Relaxed structures from a DFT study of gaseous RuO2; name: ruthenium dioxide

They can include metastable forms and fragments. An ion may have rearranged or come apart. Learned potentials proposed many of the starting structures.

The neutral form of RuO2 (2 O and 1 Ru atoms, singlet), relaxed in ωB97X-D3(BJ):
3
pbc="F F F"
Ru -0.107 0.142 -0.176
O -0.953 -1.278 -0.272
O 1.06 1.136 0.448

The cation of RuO2 (2 O and 1 Ru atoms, charge +1, doublet), relaxed in ωB97X-D3(BJ):
3
pbc="F F F"
Ru -0.277 0.287 -0.169
O -0.81 -1.245 -0.235
O 1.086 0.958 0.405

The anion of RuO2 (2 O and 1 Ru atoms, charge -1, doublet), relaxed in ωB97X-D3(BJ):
3
pbc="F F F"
Ru -0.103 0.143 -0.176
O -1.03 -1.272 -0.259
O 1.133 1.129 0.435
